Relaxed point defects in SiGeGa2Se2 (R3m)

Each is one defect in a periodic cell, named by the atoms that it adds and removes. Nearby atoms may have rearranged, and its site needn't be the most stable one. Unless it was free, the lattice is the bulk crystal's, which may come from another functional.

One interstitial Ge atom (Ga28Ge15Se28Si14, charge -1, atomic moments summing to 0.6 μB), relaxed in r2SCAN+rVV10:
85
Lattice="-7.6535 -6.6281 0 1.9134 -9.9422 0 -3.8267 -2.2094 22.2924" pbc="T T T"
Si -1.967 -9.95 1.036
Si -5.792 -9.895 0.996
Si -3.844 -6.634 0.999
Si -5.801 -16.553 1.071
Si -3.878 -13.256 1.056
Si -0.036 -6.635 1.078
Si -1.963 -3.307 1.061
Ge -5.793 -12.08 1.826
Ge -5.755 -5.543 1.836
Ge -1.978 -12.149 1.896
Ge -3.883 -8.823 1.865
Ge -0.092 -8.846 1.924
Ge -1.962 -5.517 1.876
Ge -0.062 -2.19 1.887
Ga -5.759 -12.05 4.235
Ga -1.986 -12.185 4.328
Ga -7.727 -8.817 4.318
Ga -3.904 -8.814 4.292
Ga -5.733 -5.545 4.251
Ga -1.936 -5.521 4.301
Ga -0.157 -8.883 4.369
Ge -5.832 -14.335 4.967
Se -7.697 -11.016 5.409
Se -3.866 -10.988 5.41
Se -5.813 -7.735 5.419
Se -2.046 -7.711 5.448
Se -3.843 -4.458 5.419
Se -0.106 -11.089 5.457
Se -5.012 -14.033 7.098
Se -1.86 -12.222 8.888
Se -3.741 -8.884 8.891
Se -0.034 -8.903 8.869
Se -7.609 -8.821 8.91
Se -1.787 -5.529 8.894
Se -5.715 -11.97 9.074
Se -5.504 -5.714 9.12
Ga -5.687 -14.399 9.795
Ga 0.016 -11.081 10.023
Ga -1.875 -7.737 10.023
Ga -7.672 -10.965 10.119
Ga -3.691 -11.038 10.071
Ga -5.648 -7.919 10.121
Ga -3.656 -4.447 10.083
Ga -5.684 -14.378 12.262
Ga -3.73 -11.055 12.489
Ga -7.643 -11.029 12.526
Ga -9.528 -7.757 12.454
Ga -5.682 -7.824 12.525
Ga -1.876 -7.734 12.453
Ga -3.732 -4.429 12.496
Se -7.568 -15.457 13.496
Se -5.673 -12.191 13.495
Se -5.701 -5.539 13.49
Se -1.834 -12.174 13.632
Se -3.735 -8.865 13.64
Se -1.856 -5.563 13.646
Se -7.628 -8.834 13.656
Se -5.762 -14.352 16.639
Se -3.846 -11.061 16.644
Se -9.594 -7.709 16.646
Se -5.765 -7.728 16.649
Se -7.673 -11.049 16.652
Se -1.943 -7.738 16.661
Se -3.856 -4.433 16.65
Ga -9.606 -9.925 17.74
Ga -7.687 -13.26 17.763
Ga -3.859 -13.262 17.77
Ga -5.759 -9.943 17.753
Ga -1.954 -9.943 17.777
Ga -7.684 -6.611 17.765
Ga -3.864 -6.635 17.781
Ge -9.606 -9.917 20.15
Ge -7.694 -13.262 20.173
Ge -3.858 -13.257 20.184
Ge -5.754 -9.953 20.162
Ge -1.949 -9.941 20.191
Ge -7.683 -6.621 20.178
Ge -3.864 -6.637 20.194
Si -7.696 -15.463 21.016
Si -5.793 -12.156 20.999
Si -9.614 -12.118 20.967
Si -1.962 -12.142 21.025
Si -7.678 -8.84 20.968
Si -3.869 -8.841 21.034
Si -5.783 -5.516 21.017

One interstitial Ge atom (Ga28Ge15Se28Si14, charge -3, atomic moments summing to 0.4 μB), loosely relaxed in r2SCAN+rVV10:
85
Lattice="-7.6535 -6.6281 0 1.9134 -9.9422 0 -3.8267 -2.2094 22.2924" pbc="T T T"
Si -3.814 -13.24 1.215
Si -5.715 -9.949 1.217
Si -1.896 -9.939 1.185
Si -7.6 -6.609 1.221
Si -3.8 -6.626 1.243
Si 0.017 -6.628 1.253
Si -1.888 -3.284 1.282
Ge 0.014 -8.847 2.045
Ge -5.732 -12.144 2.077
Ge -1.919 -12.131 2.072
Ge -7.619 -8.812 2.079
Ge -3.813 -8.84 2.061
Ge -5.717 -5.499 2.073
Ge -1.901 -5.509 2.08
Ga -5.73 -12.19 4.493
Ga -1.923 -12.184 4.492
Ga -7.629 -8.884 4.497
Ga -3.815 -8.885 4.485
Ga 0.009 -8.9 4.466
Ga -5.718 -5.553 4.489
Ga -1.903 -5.567 4.496
Se -5.747 -14.408 5.594
Se -7.649 -11.099 5.623
Se -3.835 -11.082 5.629
Se 0 -11.097 5.605
Se -5.722 -7.759 5.61
Se -1.904 -7.786 5.606
Se -3.818 -4.451 5.618
Se -2.013 -12.242 8.736
Se 0.059 -8.968 8.672
Se -7.673 -8.92 8.706
Se -3.918 -8.931 8.697
Se -1.93 -5.56 8.727
Se -5.801 -12.195 8.751
Se -5.735 -5.609 8.762
Ga -5.75 -14.426 9.798
Ga -1.967 -1.252 9.77
Ga -7.732 -11.081 9.872
Ga -3.89 -11.084 9.876
Ga -1.868 -7.891 9.911
Ga -5.722 -7.791 9.936
Ga -3.842 -4.578 9.956
Ga -3.202 -7.099 11.774
Ga -5.818 -14.357 12.207
Ga -9.714 -7.843 12.187
Ga -7.828 -11.071 12.316
Ga -3.968 -11.002 12.323
Ga -5.938 -7.779 12.364
Ga -3.938 -4.34 12.37
Se -7.914 -15.437 12.891
Se -5.873 -12.188 13.406
Se -5.891 -5.508 13.438
Se -2.043 -12.063 13.491
Se -7.884 -8.856 13.486
Se -4.058 -8.871 13.505
Se -2.05 -5.507 13.456
Ge -6.833 -15.912 15.187
Se -8.756 -14.527 16.144
Se -7.545 -11.026 16.768
Se -3.741 -10.933 16.793
Se -5.783 -7.705 16.785
Se -3.648 -4.504 16.85
Se -5.41 -14.269 17.039
Se -9.595 -7.689 17.142
Ga -7.518 -13.249 17.828
Ga -9.447 -9.993 17.933
Ga -5.69 -9.901 17.887
Ga -2.31 -9.194 17.892
Ga -3.666 -6.946 17.919
Ga -3.451 -13.12 17.991
Ga -7.548 -6.633 18.053
Ge -9.538 -16.476 20.26
Ge -7.633 -13.231 20.283
Ge -5.669 -9.885 20.333
Ge -3.726 -13.182 20.396
Ge -9.506 -9.916 20.362
Ge -7.588 -6.573 20.449
Ge -3.839 -6.569 20.353
Si -5.718 -12.108 21.129
Si -7.643 -15.418 21.175
Si -9.557 -12.13 21.177
Si -1.836 -12.038 21.182
Si -7.602 -8.808 21.203
Si -3.783 -8.771 21.227
Si -5.693 -5.442 21.256

One interstitial Si atom (Ga28Ge14Se28Si15, charge -2), loosely relaxed in r2SCAN+rVV10:
85
Lattice="-7.6535 -6.6281 0 1.9134 -9.9422 0 -3.8267 -2.2094 22.2924" pbc="T T T"
Si -3.895 -13.25 1.258
Si -5.82 -9.943 1.291
Si -1.995 -9.946 1.266
Si -7.702 -6.61 1.312
Si -3.893 -6.645 1.325
Si -0.075 -6.629 1.269
Si -1.987 -3.317 1.271
Ge -5.82 -12.156 2.1
Ge -1.993 -12.149 2.102
Ge -3.909 -8.851 2.137
Ge -0.086 -8.833 2.093
Ge -5.803 -5.499 2.134
Ge -1.986 -5.517 2.119
Ge -0.086 -2.201 2.111
Ga -5.793 -12.184 4.509
Ga -1.972 -12.164 4.515
Ga -3.888 -8.865 4.541
Ga -7.707 -8.842 4.519
Ga -0.055 -8.838 4.502
Ga -5.789 -5.509 4.541
Ga -1.957 -5.534 4.527
Se -7.695 -11.056 5.629
Se -3.898 -11.078 5.644
Se -0.065 -11.04 5.62
Se -5.8 -7.727 5.637
Se -1.971 -7.748 5.631
Se -5.813 -14.375 5.654
Se -3.871 -4.422 5.651
Se -1.815 -12.152 8.633
Se -7.622 -8.853 8.617
Se -3.699 -8.895 8.631
Se -1.791 -5.591 8.618
Se -7.523 -15.451 8.841
Se -5.636 -12.236 8.837
Se -5.685 -5.529 8.861
Ga -5.657 -7.854 9.727
Ga -3.656 -4.418 9.737
Ga -3.707 -11.07 9.825
Ga -7.6 -11.039 9.777
Ga -1.862 -7.745 9.838
Ga -1.856 -1.136 9.836
Ga -5.665 -14.391 10.199
Ga -5.613 -7.963 12.12
Ga -3.522 -4.445 12.128
Ga -3.668 -11.085 12.246
Ga -7.571 -10.965 12.185
Ga -9.548 -7.794 12.264
Ga -1.889 -7.741 12.261
Ga -5.644 -14.416 12.732
Se -5.316 -5.763 13.01
Se -5.672 -11.948 13.306
Se -7.759 -15.575 13.409
Se -1.826 -12.28 13.399
Se -3.739 -8.912 13.386
Se -7.579 -8.794 13.364
Se -1.706 -5.528 13.373
Se -4.903 -14.499 15.171
Se -3.919 -11.016 16.898
Se -7.781 -10.943 16.864
Se -9.713 -7.732 16.886
Se -5.879 -7.725 16.883
Se -2.085 -7.677 16.866
Se -3.914 -4.369 16.937
Si -5.886 -14.325 17.163
Ga -7.797 -13.185 17.908
Ga -3.988 -13.231 18.046
Ga -9.685 -9.902 18.019
Ga -5.844 -9.905 17.979
Ga -2.037 -9.897 17.972
Ga -7.807 -6.581 17.996
Ga -3.988 -6.591 17.973
Ge -7.755 -13.233 20.361
Ge -9.628 -9.932 20.444
Ge -5.822 -9.945 20.411
Ge -1.983 -9.929 20.405
Ge -7.737 -6.669 20.419
Ge -3.915 -6.619 20.403
Ge -3.856 -13.226 20.458
Si -7.729 -15.44 21.216
Si -5.83 -12.156 21.225
Si -3.915 -8.828 21.228
Si -5.839 -5.514 21.235
Si -9.659 -12.147 21.254
Si -1.969 -12.121 21.287
Si -7.726 -8.842 21.297

One interstitial Si atom (Ga28Ge14Se28Si15, charge -4), loosely relaxed in r2SCAN+rVV10:
85
Lattice="-7.6535 -6.6281 0 1.9134 -9.9422 0 -3.8267 -2.2094 22.2924" pbc="T T T"
Si -3.816 -13.279 1.198
Si -5.716 -9.985 1.222
Si -1.902 -9.975 1.179
Si -3.799 -6.659 1.244
Si 0.027 -6.671 1.223
Si -7.598 -6.668 1.271
Si -1.883 -3.325 1.264
Ge 0.012 -8.882 2.046
Ge -5.732 -12.186 2.069
Ge -1.917 -12.175 2.06
Ge -7.621 -8.869 2.105
Ge -3.815 -8.875 2.064
Ge -1.89 -5.551 2.072
Ge -5.714 -5.53 2.08
Ga -5.732 -12.236 4.486
Ga -1.917 -12.227 4.486
Ga -7.633 -8.949 4.514
Ga -3.811 -8.93 4.486
Ga 0.007 -8.945 4.468
Ga -5.708 -5.594 4.491
Ga -1.897 -5.612 4.493
Se -5.741 -14.45 5.599
Se -7.645 -11.16 5.649
Se -3.836 -11.129 5.631
Se 0 -11.142 5.621
Se -5.721 -7.805 5.615
Se -1.906 -7.828 5.62
Se -3.81 -4.49 5.628
Se -7.583 -15.589 8.685
Se -2.008 -12.228 8.749
Se -7.665 -8.906 8.725
Se -3.924 -8.922 8.712
Se -1.923 -5.542 8.736
Se -5.8 -12.187 8.766
Se -5.733 -5.594 8.754
Ga -5.74 -14.418 9.813
Ga -1.96 -1.243 9.79
Ga -7.729 -11.064 9.891
Ga -3.888 -11.076 9.89
Ga -1.861 -7.88 9.916
Ga -5.704 -7.757 9.967
Ga -3.844 -4.572 9.963
Ga -3.212 -7.082 11.762
Ga -5.817 -14.346 12.221
Ga -9.71 -7.831 12.212
Ga -7.837 -11.042 12.331
Ga -3.979 -10.982 12.331
Ga -5.961 -7.763 12.39
Ga -3.968 -4.311 12.37
Se -7.909 -15.429 12.913
Se -5.882 -12.172 13.411
Se -2.075 -5.482 13.439
Se -2.054 -12.04 13.493
Se -7.891 -8.843 13.518
Se -4.06 -8.845 13.502
Se -5.893 -5.485 13.455
Si -6.862 -15.707 15.174
Se -8.714 -14.469 16.01
Se -7.593 -10.926 16.799
Se -3.808 -10.919 16.757
Se -5.699 -7.634 16.813
Se -3.698 -4.313 16.823
Se -9.556 -7.593 17.039
Se -5.463 -14.194 17.095
Ga -7.654 -13.178 17.817
Ga -2.201 -9.26 17.842
Ga -3.441 -6.845 17.827
Ga -9.51 -9.867 17.946
Ga -5.695 -9.828 17.886
Ga -3.493 -13.023 18.009
Ga -7.52 -6.572 18.02
Ge -9.534 -16.566 20.255
Ge -7.655 -13.263 20.284
Ge -5.673 -9.908 20.332
Ge -3.821 -6.606 20.3
Ge -3.724 -13.202 20.413
Ge -9.522 -9.934 20.381
Ge -7.588 -6.599 20.427
Si -5.728 -12.139 21.122
Si -7.653 -15.461 21.16
Si -9.569 -12.156 21.185
Si -7.607 -8.829 21.203
Si -3.767 -8.805 21.196
Si -5.677 -5.484 21.231
Si -1.84 -12.083 21.252

One interstitial Si atom (Ga28Ge14Se28Si15, charge +1, atomic moments summing to 0.5 μB), relaxed in r2SCAN+rVV10:
85
Lattice="-7.6535 -6.6281 0 1.9134 -9.9422 0 -3.8267 -2.2094 22.2924" pbc="T T T"
Si -5.724 -9.954 1.142
Si -1.892 -9.948 1.148
Si -7.625 -6.641 1.149
Si 0.019 -6.632 1.144
Si -3.811 -13.268 1.158
Si -3.812 -6.628 1.15
Si -1.89 -3.322 1.165
Ge -5.733 -12.153 1.98
Ge -1.906 -12.153 1.975
Ge -3.821 -8.838 1.96
Ge 0.018 -8.838 1.961
Ge -5.731 -5.528 1.999
Ge -1.904 -5.535 1.992
Ge 0.017 -2.214 1.992
Ga -5.789 -12.169 4.408
Ga -1.915 -12.16 4.391
Ga -7.568 -8.861 4.422
Ga -3.837 -8.827 4.372
Ga 0.06 -8.829 4.373
Ga -5.729 -5.523 4.422
Ga -1.915 -5.454 4.423
Se -3.822 -11.025 5.534
Se 0.002 -11.036 5.532
Se -1.896 -7.767 5.53
Se -5.733 -14.376 5.554
Se -7.661 -11.065 5.574
Se -5.7 -7.734 5.562
Se -3.837 -4.399 5.558
Si -1.897 -9.906 7.175
Se -5.729 -12.121 8.774
Se -1.906 -12.104 8.818
Se -7.669 -8.819 8.777
Se -3.803 -8.834 8.822
Se 0.008 -8.836 8.82
Se -5.701 -5.488 8.764
Se -1.873 -5.518 8.788
Ga -5.652 -14.324 9.939
Ga -7.632 -11.031 9.929
Ga -5.812 -7.689 9.925
Ga -3.802 -4.46 9.924
Ga -3.872 -11.055 9.972
Ga 0.036 -11.043 9.973
Ga -1.898 -7.695 9.963
Ga -5.707 -14.309 12.377
Ga -7.643 -11.01 12.365
Ga -3.833 -11.011 12.396
Ga -9.548 -7.698 12.396
Ga -5.751 -7.68 12.368
Ga -1.899 -7.704 12.388
Ga -3.822 -4.368 12.369
Se -7.618 -15.425 13.488
Se -5.734 -12.11 13.512
Se -1.899 -12.113 13.494
Se -7.633 -8.81 13.504
Se -3.823 -8.791 13.48
Se -5.71 -5.483 13.504
Se -1.901 -5.486 13.477
Se -5.712 -14.354 16.734
Se -7.623 -11.042 16.723
Se -3.796 -11.044 16.734
Se -9.532 -7.727 16.732
Se -5.711 -7.731 16.729
Se -1.886 -7.727 16.731
Se -3.793 -4.411 16.729
Ga -3.802 -13.254 17.849
Ga -7.634 -13.246 17.847
Ga -9.538 -9.936 17.847
Ga -5.719 -9.939 17.847
Ga -1.887 -9.937 17.846
Ga -3.808 -6.619 17.845
Ga -7.626 -6.62 17.851
Ge -9.536 -16.574 20.271
Ge -7.623 -13.264 20.272
Ge -3.794 -13.262 20.276
Ge -9.536 -9.947 20.271
Ge -5.714 -9.947 20.271
Ge -7.624 -6.627 20.277
Ge -3.801 -6.633 20.269
Si -7.636 -15.465 21.109
Si -9.549 -12.155 21.095
Si -5.719 -12.152 21.101
Si -1.889 -12.151 21.102
Si -7.634 -8.833 21.102
Si -3.809 -8.838 21.096
Si -5.718 -5.524 21.112

One interstitial Si atom (Ga28Ge14Se28Si15, charge -1, atomic moments summing to 0.6 μB), relaxed in r2SCAN+rVV10:
85
Lattice="-7.6535 -6.6281 0 1.9134 -9.9422 0 -3.8267 -2.2094 22.2924" pbc="T T T"
Si -3.856 -13.25 1.267
Si -5.791 -9.934 1.296
Si -1.954 -9.934 1.275
Si -7.653 -6.597 1.338
Si -3.857 -6.631 1.305
Si -0.038 -6.621 1.263
Si -1.95 -3.312 1.267
Ge -5.786 -12.15 2.094
Ge -1.956 -12.141 2.096
Ge -3.878 -8.837 2.12
Ge -0.046 -8.821 2.097
Ge -1.952 -5.511 2.109
Ge -0.056 -2.194 2.115
Ge -5.754 -5.492 2.153
Ga -5.773 -12.17 4.506
Ga -1.949 -12.156 4.509
Ga -7.697 -8.84 4.523
Ga -3.867 -8.847 4.525
Ga -0.041 -8.83 4.505
Ga -1.941 -5.528 4.519
Ga -5.763 -5.504 4.556
Se -5.795 -14.363 5.648
Se -7.682 -11.055 5.631
Se -3.875 -11.061 5.629
Se -0.05 -11.034 5.625
Se -5.784 -7.73 5.635
Se -1.957 -7.736 5.633
Se -3.845 -4.41 5.652
Se -7.661 -8.863 8.648
Se -1.879 -12.195 8.674
Se -3.776 -8.887 8.658
Se -1.892 -5.593 8.654
Se -5.712 -12.205 8.781
Se 0.024 -8.871 8.759
Se -5.724 -5.566 8.783
Ga -7.681 -11.06 9.773
Ga -3.773 -11.074 9.812
Ga 0.003 -11.099 9.838
Ga -5.72 -7.84 9.774
Ga -1.914 -7.765 9.84
Ga -3.768 -4.454 9.801
Ga -5.739 -14.415 9.95
Ga -3.729 -11.067 12.23
Ga -7.716 -11.005 12.179
Ga -5.701 -7.915 12.181
Ga -3.726 -4.474 12.218
Ga -9.597 -7.807 12.266
Ga -1.927 -7.765 12.266
Ga -5.745 -14.438 12.394
Se -5.753 -12.042 13.195
Se -5.596 -5.707 13.196
Se -7.72 -15.555 13.383
Se -1.9 -12.249 13.416
Se -7.648 -8.857 13.383
Se -3.796 -8.907 13.402
Se -1.847 -5.554 13.395
Se -5.167 -14.067 15.233
Se -7.71 -11.017 16.859
Se -3.842 -11.048 16.91
Se -9.646 -7.759 16.853
Se -5.802 -7.765 16.856
Se -2 -7.708 16.855
Se -3.867 -4.397 16.91
Si -5.764 -14.331 17.341
Ga -7.765 -13.219 17.983
Ga -9.619 -9.939 17.996
Ga -5.782 -9.95 17.974
Ga -1.964 -9.918 17.979
Ga -7.739 -6.675 17.969
Ga -3.914 -6.616 17.965
Ga -3.846 -13.221 18.128
Ge -9.579 -16.552 20.408
Ge -7.703 -13.222 20.412
Ge -9.587 -9.927 20.426
Ge -5.767 -9.937 20.402
Ge -7.68 -6.647 20.404
Ge -3.857 -6.616 20.394
Ge -3.779 -13.203 20.519
Si -7.676 -15.439 21.224
Si -5.771 -12.138 21.238
Si -3.862 -8.823 21.221
Si -5.779 -5.507 21.228
Si -9.618 -12.131 21.261
Si -1.895 -12.099 21.318
Si -7.681 -8.833 21.268

One interstitial Si atom (Ga28Ge14Se28Si15, charge -3, atomic moments summing to 0.4 μB), loosely relaxed in r2SCAN+rVV10:
85
Lattice="-7.6535 -6.6281 0 1.9134 -9.9422 0 -3.8267 -2.2094 22.2924" pbc="T T T"
Si -3.808 -13.242 1.206
Si -5.709 -9.95 1.204
Si -1.894 -9.941 1.181
Si -7.594 -6.609 1.216
Si -3.796 -6.623 1.232
Si 0.022 -6.628 1.244
Si -1.888 -3.288 1.268
Ge 0.018 -8.847 2.038
Ge -5.726 -12.144 2.068
Ge -1.915 -12.133 2.069
Ge -7.616 -8.815 2.065
Ge -3.81 -8.837 2.053
Ge -5.711 -5.498 2.069
Ge -1.897 -5.51 2.077
Ga -5.727 -12.182 4.486
Ga -1.921 -12.178 4.491
Ga -7.626 -8.878 4.486
Ga -3.815 -8.88 4.477
Ga 0.01 -8.891 4.461
Ga -1.904 -5.559 4.494
Ga -5.715 -5.542 4.486
Se -5.745 -14.398 5.591
Se -7.647 -11.09 5.616
Se -3.834 -11.074 5.627
Se 0.005 -11.09 5.597
Se -5.722 -7.752 5.602
Se -1.905 -7.78 5.6
Se -3.817 -4.443 5.62
Se -2.014 -12.237 8.749
Se 0.061 -8.967 8.684
Se -7.68 -8.916 8.729
Se -3.928 -8.932 8.719
Se -1.933 -5.553 8.741
Se -5.801 -12.197 8.774
Se -5.747 -5.604 8.781
Ga -5.761 -14.427 9.828
Ga -1.973 -1.243 9.792
Ga -7.733 -11.079 9.893
Ga -3.889 -11.085 9.9
Ga -1.872 -7.886 9.916
Ga -5.727 -7.785 9.962
Ga -3.849 -4.575 9.968
Ga -3.201 -7.104 11.788
Ga -5.824 -14.363 12.241
Ga -9.712 -7.855 12.218
Ga -7.837 -11.062 12.335
Ga -3.976 -11 12.345
Ga -5.944 -7.777 12.388
Ga -3.952 -4.351 12.382
Se -7.923 -15.451 12.957
Se -5.884 -12.189 13.422
Se -2.052 -12.071 13.502
Se -7.882 -8.858 13.517
Se -4.057 -8.867 13.524
Se -5.895 -5.509 13.467
Se -2.057 -5.508 13.469
Si -6.924 -15.863 15.18
Se -8.737 -14.536 16.112
Se -7.546 -11.029 16.767
Se -3.738 -10.944 16.799
Se -5.768 -7.714 16.773
Se -3.646 -4.498 16.851
Se -5.397 -14.267 16.995
Se -9.59 -7.686 17.083
Ga -7.494 -13.257 17.812
Ga -9.45 -9.98 17.926
Ga -5.69 -9.904 17.879
Ga -2.297 -9.202 17.878
Ga -3.652 -6.948 17.904
Ga -3.465 -13.133 17.992
Ga -7.55 -6.628 17.999
Ge -9.532 -16.487 20.25
Ge -7.626 -13.241 20.271
Ge -5.666 -9.893 20.325
Ge -3.835 -6.578 20.339
Ge -3.722 -13.19 20.395
Ge -9.499 -9.92 20.355
Ge -7.587 -6.579 20.409
Si -5.714 -12.115 21.125
Si -7.636 -15.427 21.163
Si -9.552 -12.137 21.162
Si -1.829 -12.046 21.177
Si -7.596 -8.807 21.191
Si -3.778 -8.779 21.216
Si -5.694 -5.455 21.239

One interstitial Se atom (Ga28Ge14Se29Si14, charge +2), relaxed in r2SCAN+rVV10:
85
Lattice="-7.6535 -6.6281 0 1.9134 -9.9422 0 -3.8267 -2.2094 22.2924" pbc="T T T"
Si -3.821 -13.231 1.059
Si -5.714 -9.913 1.052
Si -1.897 -9.909 1.058
Si -7.617 -6.587 1.054
Si -3.802 -6.586 1.065
Si 0.03 -6.585 1.056
Si -1.9 -3.266 1.07
Ge -5.723 -12.12 1.909
Ge -1.915 -12.124 1.888
Ge -3.818 -8.804 1.873
Ge 0.022 -8.804 1.856
Ge -5.715 -5.492 1.911
Ge -1.894 -5.493 1.886
Ge 0.018 -2.177 1.866
Ga -5.704 -12.125 4.332
Ga -1.96 -12.149 4.305
Ga -7.566 -8.843 4.295
Ga -3.84 -8.821 4.303
Ga 0.077 -8.774 4.259
Ga -5.7 -5.499 4.333
Ga -1.885 -5.408 4.306
Se 0.016 -11.051 5.298
Se -1.913 -7.671 5.329
Se -5.695 -14.328 5.434
Se -7.625 -11.013 5.456
Se -3.82 -11.002 5.463
Se -5.725 -7.71 5.454
Se -3.808 -4.382 5.463
Se -0.544 -9.188 7.402
Se -1.924 -12.181 8.912
Se -5.731 -12.145 8.889
Se -7.695 -8.857 8.903
Se -3.875 -8.822 8.914
Se -5.745 -5.543 8.891
Se -1.921 -5.544 8.903
Se -7.675 -15.489 9.648
Ga -7.664 -11.073 10.05
Ga -3.829 -11.032 10.048
Ga -3.85 -4.437 10.049
Ga -5.528 -14.237 10.136
Ga -5.806 -7.746 10.061
Ga -2.178 -7.605 10.2
Ga -1.946 -1.417 10.224
Ga -7.667 -11.058 12.494
Ga -3.842 -11.042 12.49
Ga -5.777 -7.748 12.501
Ga -3.859 -4.431 12.499
Ga -5.691 -14.336 12.551
Ga -9.595 -7.851 12.628
Ga -2.013 -7.689 12.606
Se -7.667 -15.477 13.523
Se -5.744 -12.136 13.631
Se -5.732 -5.56 13.648
Se -1.987 -12.192 13.672
Se -7.627 -8.881 13.676
Se -3.878 -8.862 13.661
Se -1.924 -5.478 13.659
Se -5.741 -14.384 16.676
Se -7.646 -11.073 16.678
Se -3.829 -11.079 16.673
Se -9.559 -7.754 16.675
Se -5.737 -7.751 16.689
Se -1.913 -7.755 16.666
Se -3.825 -4.439 16.692
Ga -7.664 -13.28 17.769
Ga -3.839 -13.281 17.781
Ga -9.561 -9.965 17.77
Ga -5.739 -9.966 17.774
Ga -1.923 -9.967 17.761
Ga -7.656 -6.647 17.778
Ga -3.828 -6.649 17.771
Ge -9.558 -16.579 20.179
Ge -7.644 -13.275 20.187
Ge -3.817 -13.262 20.203
Ge -5.724 -9.955 20.193
Ge -9.55 -9.949 20.192
Ge -7.644 -6.637 20.199
Ge -3.814 -6.637 20.19
Si -7.652 -15.486 21.023
Si -9.561 -12.167 21.003
Si -5.74 -12.169 21.022
Si -1.901 -12.164 21.017
Si -7.643 -8.856 21.019
Si -3.819 -8.85 21.019
Si -5.736 -5.542 21.02

One interstitial Se atom (Ga28Ge14Se29Si14, charge -2), relaxed in r2SCAN+rVV10:
85
Lattice="-7.6535 -6.6281 0 1.9134 -9.9422 0 -3.8267 -2.2094 22.2924" pbc="T T T"
Si -3.89 -13.297 1.206
Si -5.795 -9.989 1.205
Si -1.974 -9.981 1.201
Si -7.718 -6.665 1.206
Si -3.885 -6.663 1.207
Si -0.057 -6.669 1.209
Si -1.975 -3.351 1.199
Ge -1.986 -12.186 2.041
Ge -3.897 -8.87 2.046
Ge -1.98 -5.554 2.045
Ge -0.067 -2.247 2.036
Ge -5.81 -12.188 2.062
Ge -0.075 -8.873 2.055
Ge -5.812 -5.559 2.053
Ga -5.8 -12.182 4.492
Ga -1.985 -12.197 4.463
Ga -7.723 -8.887 4.46
Ga -3.895 -8.872 4.475
Ga -0.093 -8.887 4.486
Ga -5.797 -5.577 4.483
Ga -1.977 -5.562 4.47
Se -5.818 -14.408 5.575
Se -7.731 -11.085 5.598
Se -3.886 -11.077 5.595
Se -0.074 -11.108 5.578
Se -5.823 -7.785 5.594
Se -2.003 -7.758 5.596
Se -3.894 -4.454 5.587
Se -0.275 -8.989 8.502
Se -5.715 -12.042 8.722
Se -5.647 -5.557 8.702
Se -1.925 -12.193 8.94
Se -7.684 -8.79 8.982
Se -3.882 -8.843 8.952
Se -1.887 -5.533 8.999
Ga -5.897 -14.434 9.299
Ga -7.601 -11.065 10.041
Ga -1.898 -7.8 10.038
Ga -5.757 -7.655 10.047
Ga -3.821 -11.156 10.148
Ga -0.065 -10.952 10.069
Ga -3.967 -4.389 10.144
Se -6.459 -14.773 11.507
Ga -4.435 -13.608 11.983
Ga -7.686 -17.521 12.537
Ga -7.418 -11.021 12.465
Ga -1.727 -7.815 12.512
Ga -5.736 -7.53 12.484
Ga -3.73 -10.865 12.585
Ga -3.657 -4.498 12.56
Se -7.62 -8.746 13.497
Se -1.642 -5.538 13.545
Se -1.844 -12.207 13.596
Se -3.836 -8.64 13.601
Se -5.571 -11.987 13.718
Se -5.54 -5.465 13.754
Se -8.016 -15.693 14.055
Se -5.769 -14.389 16.764
Se -7.678 -11.067 16.782
Se -3.842 -11.071 16.774
Se -9.583 -7.794 16.792
Se -5.768 -7.764 16.772
Se -1.963 -7.746 16.786
Se -3.836 -4.441 16.797
Ga -7.693 -13.285 17.873
Ga -3.864 -13.284 17.875
Ga -9.592 -9.977 17.924
Ga -5.767 -9.968 17.879
Ga -1.935 -9.971 17.869
Ga -7.687 -6.657 17.876
Ga -3.87 -6.65 17.9
Ge -7.694 -13.296 20.306
Ge -3.871 -13.29 20.308
Ge -9.605 -9.985 20.344
Ge -5.779 -9.978 20.311
Ge -1.952 -9.979 20.302
Ge -7.698 -6.663 20.309
Ge -3.877 -6.666 20.326
Si -7.709 -15.499 21.157
Si -9.618 -12.195 21.163
Si -5.795 -12.183 21.153
Si -1.969 -12.181 21.158
Si -7.7 -8.865 21.161
Si -3.876 -8.874 21.16
Si -5.799 -5.552 21.156
